Relaxed crystal structures

Zn8O2(BO3)3(OH)3 (R32), relaxed in r2SCANh:
{"group": "R32", "cell": {"a": 8.12, "c": 17.547}, "sites": [["Zn", "6c", 0, 0, 0.4072], ["Zn", "18f", 0.0216, 0.7918, 0.7482], ["H", "9d", 0.859, 0, 0], ["B", "9e", 0.2977, 0, 0.5], ["O", "6c", 0, 0, 0.2955], ["O", "9d", 0.7421, 0, 0], ["O", "9e", 0.468, 0, 0.5], ["O", "18f", 0.0708, 0.5008, 0.111]]}

Zn8InO5(BO3)2(OH)3 (C2), relaxed in r2SCANh:
{"group": "C2", "cell": {"a": 12.679, "b": 8.689, "c": 7.486, "beta": 121.51}, "sites": [["Zn", "4c", 0.0997, 0, 0.9019], ["Zn", "4c", 0.1447, 0.6259, 0.0164], ["Zn", "4c", 0.1487, 0.1292, 0.5379], ["Zn", "4c", 0.213, 0.7887, 0.7117], ["In", "2a", 0, 0.3128, 0], ["H", "2b", 0, 0.3406, 0.5], ["H", "4c", 0.09, 0.5648, 0.6538], ["B", "4c", 0.155, 0.8641, 0.2968], ["O", "2a", 0, 0.5379, 0], ["O", "2b", 0, 0.2308, 0.5], ["O", "4c", 0.081, 0.9747, 0.3098], ["O", "4c", 0.0934, 0.658, 0.7247], ["O", "4c", 0.1441, 0.1972, 0.041], ["O", "4c", 0.1517, 0.8381, 0.1139], ["O", "4c", 0.2092, 0.0031, 0.7877], ["O", "4c", 0.2367, 0.7785, 0.4723]]}

BiZn8O5(BO3)2(OH)3 (C2), relaxed in r2SCANh:
{"group": "C2", "cell": {"a": 12.498, "b": 8.732, "c": 7.523, "beta": 121.1}, "sites": [["Bi", "2a", 0, 0, 0], ["Zn", "4c", 0.1039, 0.6845, 0.9039], ["Zn", "4c", 0.1483, 0.818, 0.5377], ["Zn", "4c", 0.1511, 0.3179, 0.0149], ["Zn", "4c", 0.207, 0.4723, 0.7052], ["H", "2b", 0, 0.0331, 0.5], ["H", "4c", 0.0013, 0.3471, 0.3655], ["B", "4c", 0.1534, 0.5523, 0.2938], ["O", "2a", 0, 0.2379, 0], ["O", "2b", 0, 0.9233, 0.5], ["O", "4c", 0.0795, 0.6653, 0.3061], ["O", "4c", 0.0878, 0.339, 0.7177], ["O", "4c", 0.1543, 0.5277, 0.116], ["O", "4c", 0.1604, 0.8818, 0.038], ["O", "4c", 0.2099, 0.6878, 0.7807], ["O", "4c", 0.2277, 0.4596, 0.4645]]}

Zn8O2(AsO3)(BO3)2(OH)3 (C2), relaxed in r2SCANh:
{"group": "C2", "cell": {"a": 12.58, "b": 8.7, "c": 7.481, "beta": 121.14}, "sites": [["Zn", "4c", 0.0966, 0, 0.4017], ["Zn", "4c", 0.145, 0.6294, 0.5169], ["Zn", "4c", 0.1458, 0.1327, 0.0354], ["Zn", "4c", 0.2206, 0.7967, 0.2177], ["H", "2a", 0, 0.3464, 0], ["H", "4c", 0.0156, 0.6747, 0.1433], ["B", "4c", 0.1554, 0.8633, 0.7993], ["As", "2b", 0, 0.3196, 0.5], ["O", "2a", 0, 0.2363, 0], ["O", "2b", 0, 0.5459, 0.5], ["O", "4c", 0.0796, 0.9691, 0.8176], ["O", "4c", 0.1036, 0.6597, 0.2292], ["O", "4c", 0.1266, 0.1967, 0.5519], ["O", "4c", 0.1543, 0.843, 0.6176], ["O", "4c", 0.2079, 0.0089, 0.2912], ["O", "4c", 0.233, 0.7725, 0.9696]]}

Zn8ScO5(BO3)2(OH)3 (C2), no spin, relaxed in r2SCANh:
{"group": "C2", "cell": {"a": 12.616, "b": 8.587, "c": 7.49, "beta": 121.27}, "sites": [["Zn", "4c", 0.1017, 0, 0.9066], ["Zn", "4c", 0.1434, 0.6225, 0.0156], ["Zn", "4c", 0.1467, 0.133, 0.5398], ["Zn", "4c", 0.2134, 0.7856, 0.7155], ["Sc", "2a", 0, 0.3097, 0], ["H", "2b", 0, 0.3538, 0.5], ["H", "4c", 0.0065, 0.6639, 0.6376], ["B", "4c", 0.1538, 0.8639, 0.2981], ["O", "2a", 0, 0.5303, 0], ["O", "2b", 0, 0.2421, 0.5], ["O", "4c", 0.0786, 0.9746, 0.3118], ["O", "4c", 0.0943, 0.6482, 0.7228], ["O", "4c", 0.1415, 0.1982, 0.0456], ["O", "4c", 0.1509, 0.837, 0.1161], ["O", "4c", 0.2084, 0.0039, 0.7873], ["O", "4c", 0.2328, 0.7745, 0.4715]]}

Zn8SbO5(BO3)2(OH)3 (C2), relaxed in r2SCANh:
{"group": "C2", "cell": {"a": 12.593, "b": 8.726, "c": 7.5, "beta": 121.08}, "sites": [["Zn", "4c", 0.0999, 0, 0.9016], ["Zn", "4c", 0.1468, 0.1327, 0.5349], ["Zn", "4c", 0.149, 0.6313, 0.0168], ["Zn", "4c", 0.2128, 0.792, 0.7097], ["Sb", "2a", 0, 0.3205, 0], ["H", "2b", 0, 0.3454, 0.5], ["H", "4c", 0.0072, 0.6684, 0.6398], ["B", "4c", 0.1536, 0.8643, 0.2952], ["O", "2a", 0, 0.5502, 0], ["O", "2b", 0, 0.2355, 0.5], ["O", "4c", 0.0793, 0.9733, 0.3117], ["O", "4c", 0.0955, 0.6575, 0.7236], ["O", "4c", 0.1449, 0.1968, 0.0456], ["O", "4c", 0.1536, 0.8425, 0.1152], ["O", "4c", 0.2089, 0.0063, 0.7855], ["O", "4c", 0.229, 0.7719, 0.4649]]}

Zn8AlO5(BO3)2(OH)3 (C2), relaxed in r2SCANh:
{"group": "C2", "cell": {"a": 12.834, "b": 8.176, "c": 7.503, "beta": 120.68}, "sites": [["Zn", "4c", 0.0954, 0, 0.9006], ["Zn", "4c", 0.1416, 0.1286, 0.5373], ["Zn", "4c", 0.1448, 0.6049, 0.0187], ["Zn", "4c", 0.2205, 0.7698, 0.719], ["Al", "2a", 0, 0.3101, 0], ["H", "2b", 0, 0.3642, 0.5], ["H", "4c", 0.1621, 0.494, 0.7405], ["B", "4c", 0.1534, 0.8536, 0.2985], ["O", "2a", 0, 0.5157, 0], ["O", "2b", 0, 0.2467, 0.5], ["O", "4c", 0.0764, 0.9632, 0.3119], ["O", "4c", 0.1233, 0.2083, 0.0386], ["O", "4c", 0.1253, 0.5957, 0.7433], ["O", "4c", 0.1527, 0.8305, 0.1164], ["O", "4c", 0.2016, 0.9944, 0.7844], ["O", "4c", 0.2362, 0.7673, 0.4715]]}

Zn8GaO5(BO3)2(OH)3 (C2), relaxed in r2SCANh:
{"group": "C2", "cell": {"a": 12.849, "b": 8.227, "c": 7.505, "beta": 120.77}, "sites": [["Zn", "4c", 0.0954, 0, 0.8987], ["Zn", "4c", 0.1417, 0.1306, 0.5362], ["Zn", "4c", 0.1466, 0.6085, 0.0191], ["Zn", "4c", 0.2188, 0.7725, 0.7162], ["Ga", "2a", 0, 0.3129, 0], ["H", "2b", 0, 0.3631, 0.5], ["H", "4c", 0.1591, 0.4986, 0.7357], ["B", "4c", 0.1539, 0.8561, 0.2976], ["O", "2a", 0, 0.5262, 0], ["O", "2b", 0, 0.2464, 0.5], ["O", "4c", 0.0772, 0.9658, 0.3108], ["O", "4c", 0.1237, 0.6, 0.7414], ["O", "4c", 0.128, 0.2079, 0.0364], ["O", "4c", 0.1534, 0.8329, 0.1159], ["O", "4c", 0.2016, 0.9959, 0.7826], ["O", "4c", 0.2363, 0.77, 0.4709]]}

Zn8SbO5(BO3)2(OH)3 (P1), no spin, relaxed in r2SCANh:
{"group": "P1", "cell": {"a": 7.567, "b": 7.642, "c": 7.475, "alpha": 116.71, "beta": 113.61, "gamma": 66.97}, "sites": [["Zn", "1a", 0.0999, 0.0999, 0.9016], ["Zn", "1a", 0.9096, 0.9002, 0.0904], ["Zn", "1a", 0.04, 0.2743, 0.5515], ["Zn", "1a", 0.7386, 0.9906, 0.4687], ["Zn", "1a", 0.5436, 0.7492, -0.0024], ["Zn", "1a", 0.256, 0.4808, 0.9739], ["Zn", "1a", 0.4647, 0.0168, 0.726], ["Zn", "1a", 1.0234, 0.5728, 0.2848], ["Sb", "1a", 0.7101, 0.3605, 0.1428], ["H", "1a", 0.7149, 0.3647, 0.6248], ["H", "1a", 0.4376, 0.6576, 0.6065], ["H", "1a", 0.2703, 0.7251, 0.328], ["B", "1a", 0.306, 0.0078, 0.2902], ["B", "1a", 1.0159, 0.7004, 0.6968], ["O", "1a", 0.4998, 0.4946, -0.0464], ["O", "1a", 0.7916, 0.2452, 0.5418], ["O", "1a", 0.1224, 0.0365, 0.3135], ["O", "1a", 0.9731, 0.8836, 0.6763], ["O", "1a", 0.5093, 0.7482, 0.7264], ["O", "1a", 0.2681, 0.585, 0.2723], ["O", "1a", 0.9331, 0.3395, 0.0582], ["O", "1a", 0.6893, 0.0871, 0.9657], ["O", "1a", 0.3239, 0.9762, 0.1028], ["O", "1a", 0.0331, 0.6859, 0.8791], ["O", "1a", 0.2226, 0.211, 0.8007], ["O", "1a", 0.799, 0.7957, 0.2069], ["O", "1a", 0.4719, 0.0031, 0.4597], ["O", "1a", 1.0459, 0.523, 0.5315]]}
